Relaxed crystal structures

AgAlSiO4 (R3c), relaxed in r2SCAN:
{"group": "R3c", "cell": {"a": 12.929, "c": 15.785}, "sites": [["Ag", "18b", 0.0084, 0.5029, 0], ["Al", "18b", -0.0002, 0.2461, 0.0012], ["Si", "18b", 0.0008, 0.2505, 0.5011], ["O", "18b", 0.0345, 0.361, 0.5665], ["O", "18b", 0.0354, 0.3632, 0.073], ["O", "18b", 0.099, 0.2098, 0.5006], ["O", "18b", 0.1922, 0.3965, 0.1966]]}

AgAlGeO4 (R3c), relaxed in r2SCAN:
{"group": "R3c", "cell": {"a": 13.189, "c": 16.124}, "sites": [["Ag", "18b", 0.0169, 0.5085, 0], ["Al", "18b", 0.0002, 0.2481, 0.0033], ["Ge", "18b", 0.0005, 0.2479, 0.5033], ["O", "18b", 0.0384, 0.3687, 0.5681], ["O", "18b", 0.0388, 0.3691, 0.0687], ["O", "18b", 0.1, 0.2005, 0.5063], ["O", "18b", 0.1938, 0.3884, 0.2015]]}

AuAlSiO4 (R3c), relaxed in r2SCAN:
{"group": "R3c", "cell": {"a": 12.876, "c": 15.753}, "sites": [["Au", "18b", -0.0018, 0.4986, 0], ["Al", "18b", 0.0008, 0.2475, 0.001], ["Si", "18b", 0.002, 0.2503, 0.5008], ["O", "18b", 0.038, 0.3648, 0.564], ["O", "18b", 0.0401, 0.3692, 0.0706], ["O", "18b", 0.0979, 0.2068, 0.5059], ["O", "18b", 0.1905, 0.3927, 0.1953]]}

CuAlSiO4 (R3c), relaxed in r2SCAN:
{"group": "R3c", "cell": {"a": 12.431, "c": 15.078}, "sites": [["Cu", "18b", 0.0147, 0.5064, 0], ["Al", "18b", 0.0005, 0.2481, 0.0071], ["Si", "18b", 0.0027, 0.2526, 0.5068], ["O", "18b", 0.0451, 0.3821, 0.5613], ["O", "18b", 0.0473, 0.3857, 0.0682], ["O", "18b", 0.0937, 0.1994, 0.5241], ["O", "18b", 0.1816, 0.3768, 0.2064]]}

AgGaSiO4 (R3c), relaxed in r2SCAN:
{"group": "R3c", "cell": {"a": 13.034, "c": 15.977}, "sites": [["Ag", "18b", 0.0196, 0.5078, 0], ["Ga", "18b", -0.0008, 0.2434, 0.0038], ["Si", "18b", 0.0011, 0.2516, 0.5033], ["O", "18b", 0.0403, 0.3668, 0.5637], ["O", "18b", 0.0395, 0.3698, 0.0741], ["O", "18b", 0.0905, 0.2007, 0.5062], ["O", "18b", 0.1834, 0.3866, 0.2011]]}

GeO2 (I-43m), relaxed in r2SCAN:
{"group": "I-43m", "cell": {"a": 8.964}, "sites": [["Ge", "12d", 0.25, 0.5, 0], ["O", "24g", 0.1412, 0.1412, 0.4223]]}

AgGaGeO4 (R3c), relaxed in r2SCAN:
{"group": "R3c", "cell": {"a": 13.294, "c": 16.322}, "sites": [["Ag", "18b", 0.0262, 0.5124, 0], ["Ga", "18b", 0, 0.2454, 0.0055], ["Ge", "18b", 0.0009, 0.249, 0.5052], ["O", "18b", 0.0435, 0.3736, 0.5656], ["O", "18b", 0.0424, 0.3745, 0.0699], ["O", "18b", 0.0914, 0.1913, 0.5106], ["O", "18b", 0.1859, 0.3801, 0.2051]]}

AgGaSiO4 (R3c), relaxed in PBEsol:
{"group": "R3c", "cell": {"a": 12.991, "c": 15.937}, "sites": [["Ag", "18b", 0.016, 0.506, 0], ["Ga", "18b", -0.0003, 0.2437, 0.0036], ["Si", "18b", 0.0014, 0.2516, 0.5032], ["O", "18b", 0.0423, 0.3703, 0.5618], ["O", "18b", 0.0421, 0.3737, 0.0722], ["O", "18b", 0.0888, 0.1975, 0.5094], ["O", "18b", 0.1818, 0.3829, 0.2014]]}
